Relaxed point defects in NaB3 (P4/mbm)

Each is one defect in a periodic cell, named by the atoms that it adds and removes. Nearby atoms may have rearranged, and its site needn't be the most stable one. Unless it was free, the lattice is the bulk crystal's, which may come from another functional.

V in place of one Na atom (B72Na23V, atomic moments summing to 3.1 μB), relaxed in r2SCAN:
96
Lattice="6.107 -6.107 4.2459 -6.107 -6.107 -4.2459 6.107 0 -8.4917" pbc="T T T"
B -0.009 -6.107 -11.849
B 2.275 -8.155 -10.614
B 1.004 -6.887 -10.613
B 0.768 -5.104 -10.613
B 2.026 -3.835 -10.617
B 3.058 -9.168 -9.382
B -0.01 -6.112 -9.38
B 3.043 -3.058 -9.389
Na 5.338 -9.935 -8.493
Na 0.845 -8.319 -8.489
Na 3.932 -6.988 -8.489
Na 2.21 -5.28 -8.499
Na 5.26 -3.901 -8.504
B 3.054 -9.169 -7.605
B -0.011 -6.113 -7.602
B 6.121 -6.111 -7.621
B 3.044 -3.063 -7.613
B 5.091 -11.439 -6.37
B 3.829 -10.174 -6.371
B 2.043 -9.946 -6.376
B 4.058 -8.394 -6.369
B 2.27 -8.157 -6.373
B 8.392 -8.136 -6.379
B -0.781 -7.127 -6.371
B 5.33 -7.137 -6.374
B 1.002 -6.892 -6.372
B 7.142 -6.886 -6.385
B -1.019 -5.34 -6.356
B 5.102 -5.349 -6.387
B 0.771 -5.107 -6.372
B 6.88 -5.092 -6.363
B 3.828 -4.078 -6.388
B 2.039 -3.841 -6.37
B 8.15 -3.832 -6.37
B 4.06 -2.288 -6.378
B 2.276 -2.057 -6.376
B 5.326 -1.016 -6.373
B 3.04 -9.162 -5.134
B -0.002 -6.122 -5.133
B 6.115 -6.126 -5.148
B 3.055 -3.068 -5.144
Na 2.21 -11.37 -4.25
Na 6.946 -8.33 -4.251
Na 2.206 -5.264 -4.252
Na 8.317 -5.261 -4.252
Na 5.254 -3.923 -4.266
Na 0.857 -2.206 -4.254
Na 3.902 -0.864 -4.252
Na 5.232 -10.021 -4.234
Na 0.846 -8.318 -4.247
Na 3.905 -6.962 -4.248
Na 10.006 -6.954 -4.244
Na -2.217 -6.946 -4.245
Na -3.943 -5.229 -4.243
Na -0.842 -3.909 -4.24
B 3.039 -9.162 -3.351
B 0.001 -6.124 -3.355
B 6.116 -6.123 -3.367
B 3.058 -3.064 -3.365
B 0.774 -11.211 -2.126
B 3.817 -10.174 -2.11
B 2.028 -9.94 -2.118
B -2.044 -8.392 -2.129
B 4.075 -8.397 -2.137
B 2.284 -8.13 -2.113
B -0.775 -7.138 -2.123
B 5.335 -7.127 -2.128
B 1.032 -6.881 -2.119
B 7.121 -6.896 -2.13
B -1.014 -5.349 -2.124
B 5.102 -5.341 -2.133
B 0.768 -5.091 -2.139
B 6.887 -5.106 -2.131
B -2.29 -4.074 -2.129
B 3.832 -4.07 -2.13
B 2.041 -3.832 -2.131
B 4.063 -2.283 -2.126
B 2.278 -2.051 -2.13
B 1.012 -0.782 -2.126
B 3.059 -9.151 -0.876
B 0.012 -6.109 -0.881
B 6.116 -6.115 -0.897
B 3.055 -3.056 -0.895
V 1.135 -8.035 -0.007
Na 3.943 -6.943 -0.005
Na 2.212 -5.22 -0.002
Na 5.252 -3.915 -0.009
Na 0.854 -2.197 0.004
B 3.058 -9.154 0.875
B 6.114 -6.112 0.885
B 3.054 -3.053 0.886
B 4.076 -8.399 2.131
B 5.335 -7.125 2.123
B 5.097 -5.336 2.122
B 3.832 -4.068 2.122
B 6.102 -6.109 3.356

V in place of one Na atom (B72Na23V, charge -2, atomic moments summing to 3 μB), relaxed in r2SCAN:
96
Lattice="6.107 -6.107 4.2459 -6.107 -6.107 -4.2459 6.107 0 -8.4917" pbc="T T T"
B -0.013 -6.108 -11.848
B 2.288 -8.136 -10.614
B 1.02 -6.875 -10.613
B 0.751 -5.084 -10.614
B 2.003 -3.818 -10.626
B 3.056 -9.169 -9.383
B -0.008 -6.113 -9.38
B 3.045 -3.059 -9.396
Na 5.329 -9.943 -8.498
Na 0.847 -8.317 -8.488
Na 3.94 -6.991 -8.494
Na 2.208 -5.27 -8.501
Na 5.248 -3.908 -8.507
B 3.055 -9.172 -7.601
B -0.009 -6.114 -7.597
B 6.124 -6.108 -7.622
B 3.04 -3.059 -7.615
B 5.074 -11.453 -6.37
B 3.817 -10.192 -6.37
B 2.026 -9.934 -6.371
B 4.079 -8.409 -6.369
B 2.284 -8.142 -6.369
B 8.405 -8.114 -6.385
B 5.347 -7.159 -6.381
B -0.767 -7.146 -6.367
B 1.02 -6.883 -6.368
B 7.163 -6.871 -6.391
B -1.036 -5.354 -6.354
B 5.083 -5.357 -6.389
B 0.758 -5.089 -6.369
B 6.866 -5.069 -6.366
B 3.813 -4.095 -6.389
B 2.019 -3.829 -6.373
B 8.128 -3.815 -6.368
B 4.076 -2.3 -6.379
B 2.284 -2.041 -6.378
B 5.338 -1.034 -6.371
B 6.111 -6.119 -5.154
B 3.041 -9.164 -5.132
B 0.003 -6.125 -5.13
B 3.054 -3.067 -5.147
Na 6.953 -8.32 -4.263
Na 8.316 -5.259 -4.253
Na 5.247 -3.928 -4.267
Na 2.201 -11.363 -4.242
Na 5.232 -10.021 -4.229
Na 0.845 -8.317 -4.237
Na -2.21 -6.953 -4.24
Na 3.912 -6.969 -4.248
Na 10.012 -6.96 -4.25
Na 2.206 -5.262 -4.25
Na -3.944 -5.23 -4.246
Na -0.847 -3.919 -4.238
Na 0.851 -2.207 -4.248
Na 3.905 -0.863 -4.247
B 6.118 -6.122 -3.369
B 3.056 -3.06 -3.364
B 3.044 -9.166 -3.344
B 0.002 -6.123 -3.348
B 0.757 -11.189 -2.126
B 3.809 -10.192 -2.109
B 2.004 -9.921 -2.111
B -2.024 -8.408 -2.126
B 4.099 -8.409 -2.134
B 2.301 -8.107 -2.107
B -0.757 -7.162 -2.116
B 5.351 -7.148 -2.135
B 1.056 -6.868 -2.115
B 7.139 -6.882 -2.132
B -1.03 -5.359 -2.124
B 5.084 -5.353 -2.135
B 0.757 -5.067 -2.135
B 6.875 -5.088 -2.132
B -2.301 -4.094 -2.13
B 3.818 -4.087 -2.13
B 2.019 -3.814 -2.133
B 4.081 -2.295 -2.127
B 2.291 -2.029 -2.132
B 1.031 -0.766 -2.127
B 3.062 -9.15 -0.875
B 0.015 -6.107 -0.881
B 6.114 -6.113 -0.901
B 3.055 -3.055 -0.897
V 1.127 -8.041 -0.009
Na 3.943 -6.952 -0.008
Na 2.213 -5.217 -0.004
Na 5.248 -3.919 -0.009
Na 0.853 -2.2 0.001
B 3.061 -9.152 0.874
B 6.111 -6.112 0.886
B 3.054 -3.053 0.888
B 4.099 -8.413 2.127
B 5.351 -7.147 2.123
B 5.078 -5.35 2.123
B 3.816 -4.087 2.123
B 6.101 -6.11 3.353

V in place of one Na atom (B72Na23V, charge -1, atomic moments summing to 2.7 μB), relaxed in r2SCAN:
96
Lattice="6.107 -6.107 4.2459 -6.107 -6.107 -4.2459 6.107 0 -8.4917" pbc="T T T"
B -0.009 -6.105 -11.849
B 2.283 -8.145 -10.613
B 1.013 -6.878 -10.614
B 0.758 -5.092 -10.613
B 2.012 -3.825 -10.622
B 3.058 -9.17 -9.381
B -0.01 -6.112 -9.379
B 3.043 -3.057 -9.394
Na 5.341 -9.931 -8.494
Na 0.844 -8.318 -8.489
Na 3.933 -6.989 -8.489
Na 2.209 -5.274 -8.499
Na 5.254 -3.9 -8.511
B 3.057 -9.167 -7.602
B -0.008 -6.114 -7.599
B 6.119 -6.112 -7.623
B 3.041 -3.064 -7.615
B 5.083 -11.445 -6.368
B 3.823 -10.183 -6.366
B 2.035 -9.939 -6.374
B 4.069 -8.401 -6.366
B 2.279 -8.149 -6.371
B 8.395 -8.122 -6.384
B -0.775 -7.136 -6.368
B 5.341 -7.149 -6.378
B 1.011 -6.888 -6.372
B 7.155 -6.879 -6.385
B 5.093 -5.353 -6.396
B 0.766 -5.099 -6.369
B 6.873 -5.081 -6.364
B 3.821 -4.086 -6.394
B 2.03 -3.835 -6.371
B 8.14 -3.823 -6.369
B 4.069 -2.294 -6.38
B 2.281 -2.048 -6.375
B 5.332 -1.023 -6.373
B -1.027 -5.347 -6.35
B 6.115 -6.122 -5.152
B 3.041 -9.165 -5.132
B -0.001 -6.124 -5.13
B 3.056 -3.064 -5.146
Na 6.95 -8.323 -4.256
Na 8.316 -5.259 -4.253
Na 5.249 -3.927 -4.27
Na 3.903 -0.864 -4.251
Na 2.206 -11.369 -4.248
Na 5.233 -10.02 -4.227
Na 0.846 -8.317 -4.242
Na -2.212 -6.952 -4.242
Na 3.909 -6.966 -4.248
Na 10.01 -6.956 -4.249
Na 2.206 -5.263 -4.25
Na -3.94 -5.231 -4.245
Na -0.843 -3.914 -4.236
Na 0.852 -2.208 -4.249
B 6.115 -6.122 -3.369
B 3.059 -3.064 -3.365
B 3.043 -9.162 -3.346
B 0.002 -6.124 -3.349
B 0.764 -11.199 -2.127
B 3.812 -10.183 -2.104
B 2.015 -9.931 -2.116
B -2.033 -8.402 -2.125
B 4.085 -8.402 -2.134
B 2.289 -8.118 -2.114
B -0.764 -7.154 -2.118
B 5.343 -7.138 -2.133
B 1.046 -6.876 -2.115
B 7.13 -6.89 -2.13
B -1.027 -5.358 -2.122
B 5.093 -5.347 -2.138
B 0.761 -5.08 -2.136
B 6.882 -5.098 -2.132
B -2.298 -4.086 -2.133
B 3.825 -4.08 -2.132
B 2.03 -3.825 -2.133
B 4.072 -2.29 -2.127
B 2.284 -2.042 -2.13
B 1.021 -0.773 -2.127
B 3.056 -9.155 -0.876
B 0.009 -6.109 -0.88
B 6.117 -6.115 -0.9
B 3.056 -3.055 -0.896
V 1.137 -8.032 -0.008
Na 3.943 -6.951 -0.007
Na 2.212 -5.218 -0.004
Na 5.25 -3.917 -0.009
Na 0.854 -2.197 0.003
B 3.055 -9.157 0.873
B 6.112 -6.111 0.885
B 3.056 -3.051 0.888
B 4.086 -8.406 2.129
B 5.344 -7.137 2.123
B 5.085 -5.345 2.122
B 3.824 -4.079 2.125
B 6.102 -6.107 3.354

V in place of one Na atom (B72Na23V, charge +1, atomic moments summing to 2.4 μB), loosely relaxed in r2SCAN:
96
Lattice="6.107 -6.107 4.2459 -6.107 -6.107 -4.2459 6.107 0 -8.4917" pbc="T T T"
B -0.013 -6.109 -11.846
B 2.266 -8.164 -10.607
B 0.998 -6.896 -10.607
B 0.766 -5.117 -10.605
B 2.029 -3.869 -10.601
B 3.056 -9.174 -9.374
B -0.019 -6.118 -9.373
B 3.04 -3.07 -9.389
Na 5.373 -9.9 -8.483
Na 0.844 -8.316 -8.483
Na 3.91 -6.992 -8.484
Na 2.192 -5.297 -8.485
Na 5.262 -3.896 -8.499
B 3.053 -9.171 -7.597
B -0.021 -6.116 -7.593
B 6.129 -6.142 -7.606
B 3.047 -3.07 -7.615
B 5.087 -11.442 -6.367
B 3.828 -10.176 -6.364
B 2.041 -9.949 -6.371
B 4.049 -8.395 -6.359
B 2.264 -8.158 -6.365
B 8.377 -8.168 -6.383
B -0.79 -7.128 -6.364
B 5.307 -7.141 -6.355
B 0.995 -6.893 -6.363
B 7.119 -6.909 -6.388
B 5.102 -5.361 -6.388
B 0.769 -5.109 -6.366
B 6.894 -5.109 -6.367
B 3.836 -4.084 -6.394
B 2.043 -3.85 -6.372
B 8.156 -3.844 -6.366
B 4.064 -2.292 -6.379
B 2.282 -2.067 -6.379
B 5.324 -1.02 -6.372
B -1.022 -5.338 -6.342
B 3.035 -9.163 -5.127
B -0.005 -6.125 -5.125
B 6.112 -6.136 -5.147
B 3.062 -3.079 -5.146
Na 2.213 -11.383 -4.256
Na 0.821 -8.344 -4.26
Na -2.233 -6.96 -4.256
Na 2.205 -5.264 -4.257
Na 5.265 -3.92 -4.262
Na 0.875 -2.206 -4.265
Na 5.22 -10.037 -4.231
Na 6.937 -8.354 -4.241
Na 3.899 -6.955 -4.24
Na 10.005 -6.953 -4.237
Na -3.944 -5.253 -4.238
Na 8.329 -5.258 -4.239
Na -0.828 -3.904 -4.239
Na 3.9 -0.882 -4.25
B 6.122 -6.13 -3.368
B 3.059 -3.075 -3.365
B 3.032 -9.172 -3.344
B -0.007 -6.136 -3.349
B 0.774 -11.225 -2.124
B 3.809 -10.179 -2.101
B 2.027 -9.971 -2.129
B -2.057 -8.396 -2.124
B 4.065 -8.388 -2.127
B 2.264 -8.159 -2.104
B -0.809 -7.138 -2.132
B 5.335 -7.129 -2.127
B 1.002 -6.903 -2.107
B 7.126 -6.905 -2.134
B -1.014 -5.354 -2.12
B 5.106 -5.346 -2.135
B 0.778 -5.105 -2.128
B 6.891 -5.113 -2.131
B -2.291 -4.079 -2.128
B 3.834 -4.08 -2.129
B 2.046 -3.846 -2.128
B 4.059 -2.29 -2.125
B 2.273 -2.064 -2.13
B 1.008 -0.795 -2.124
B 3.035 -9.147 -0.885
B 0.014 -6.136 -0.887
B 6.122 -6.121 -0.9
B 3.053 -3.063 -0.893
V 1.259 -7.925 -0.001
Na 3.97 -6.927 -0.006
Na 2.225 -5.205 0.001
Na 5.244 -3.928 -0.008
Na 0.859 -2.19 0.01
B 3.036 -9.155 0.888
B 6.116 -6.117 0.886
B 3.052 -3.058 0.89
B 4.069 -8.391 2.125
B 5.331 -7.124 2.123
B 5.098 -5.338 2.125
B 3.835 -4.072 2.127
B 6.1 -6.114 3.359

V in place of one Na atom (B72Na23V, charge +3, atomic moments summing to 1.1 μB), loosely relaxed in r2SCAN:
96
Lattice="6.107 -6.107 4.2459 -6.107 -6.107 -4.2459 6.107 0 -8.4917" pbc="T T T"
B -0.019 -6.11 -11.845
B 2.26 -8.159 -10.604
B 0.997 -6.899 -10.599
B 0.762 -5.116 -10.602
B 2.022 -3.883 -10.601
B 3.053 -9.175 -9.368
B -0.025 -6.116 -9.367
B 3.034 -3.065 -9.396
Na 5.351 -9.92 -8.481
Na 0.842 -8.314 -8.476
Na 3.881 -6.988 -8.486
Na 2.181 -5.296 -8.479
Na 5.282 -3.867 -8.5
B 3.049 -9.17 -7.591
B 6.127 -6.154 -7.618
B -0.028 -6.108 -7.588
B 3.049 -3.069 -7.624
B 5.077 -11.441 -6.364
B 3.824 -10.182 -6.353
B 2.032 -9.949 -6.366
B 4.05 -8.396 -6.354
B 2.256 -8.152 -6.358
B 8.375 -8.171 -6.4
B 5.304 -7.154 -6.365
B -0.793 -7.131 -6.359
B 0.999 -6.889 -6.355
B 7.126 -6.919 -6.408
B 5.102 -5.365 -6.406
B 0.77 -5.101 -6.363
B 6.895 -5.1 -6.368
B 3.841 -4.093 -6.408
B 2.039 -3.853 -6.38
B 8.151 -3.845 -6.365
B 4.072 -2.292 -6.384
B 2.284 -2.064 -6.389
B 5.318 -1.026 -6.371
B -1.03 -5.33 -6.328
B 6.127 -6.145 -5.158
B 3.068 -3.085 -5.154
B 3.028 -9.154 -5.117
B -0.006 -6.122 -5.116
Na 2.213 -11.386 -4.256
Na 0.807 -8.349 -4.262
Na -2.226 -6.968 -4.259
Na 2.207 -5.263 -4.261
Na 5.277 -3.911 -4.274
Na 0.89 -2.196 -4.269
Na 3.896 -0.886 -4.25
Na 5.214 -10.037 -4.227
Na 6.931 -8.371 -4.241
Na 10.007 -6.951 -4.238
Na 3.896 -6.95 -4.243
Na -3.937 -5.294 -4.239
Na 8.344 -5.256 -4.231
Na -0.806 -3.885 -4.227
B 6.129 -6.135 -3.379
B 3.063 -3.078 -3.372
B 3.021 -9.154 -3.333
B -0.001 -6.138 -3.342
B 0.772 -11.226 -2.125
B 3.806 -10.178 -2.081
B 2.015 -9.978 -2.122
B -2.058 -8.396 -2.12
B 4.075 -8.391 -2.124
B 2.252 -8.154 -2.083
B -0.819 -7.144 -2.129
B 5.336 -7.135 -2.134
B 1 -6.907 -2.092
B 7.134 -6.91 -2.143
B -1.017 -5.355 -2.11
B 5.102 -5.346 -2.147
B 0.78 -5.095 -2.125
B 6.894 -5.11 -2.136
B -2.292 -4.084 -2.133
B 3.84 -4.084 -2.135
B 2.046 -3.847 -2.131
B 4.067 -2.289 -2.128
B 2.275 -2.057 -2.135
B 1.012 -0.8 -2.126
B 3.014 -9.151 -0.87
B 0.008 -6.14 -0.881
B 6.127 -6.122 -0.907
B 3.057 -3.059 -0.896
V 1.293 -7.88 -0.001
Na 3.995 -6.924 0
Na 2.246 -5.174 0.002
Na 5.242 -3.931 -0.012
Na 0.871 -2.18 0.009
B 3.025 -9.165 0.882
B 6.119 -6.119 0.881
B 3.05 -3.053 0.891
B 4.079 -8.395 2.121
B 5.33 -7.131 2.121
B 5.091 -5.338 2.122
B 3.833 -4.077 2.13
B 6.096 -6.116 3.361
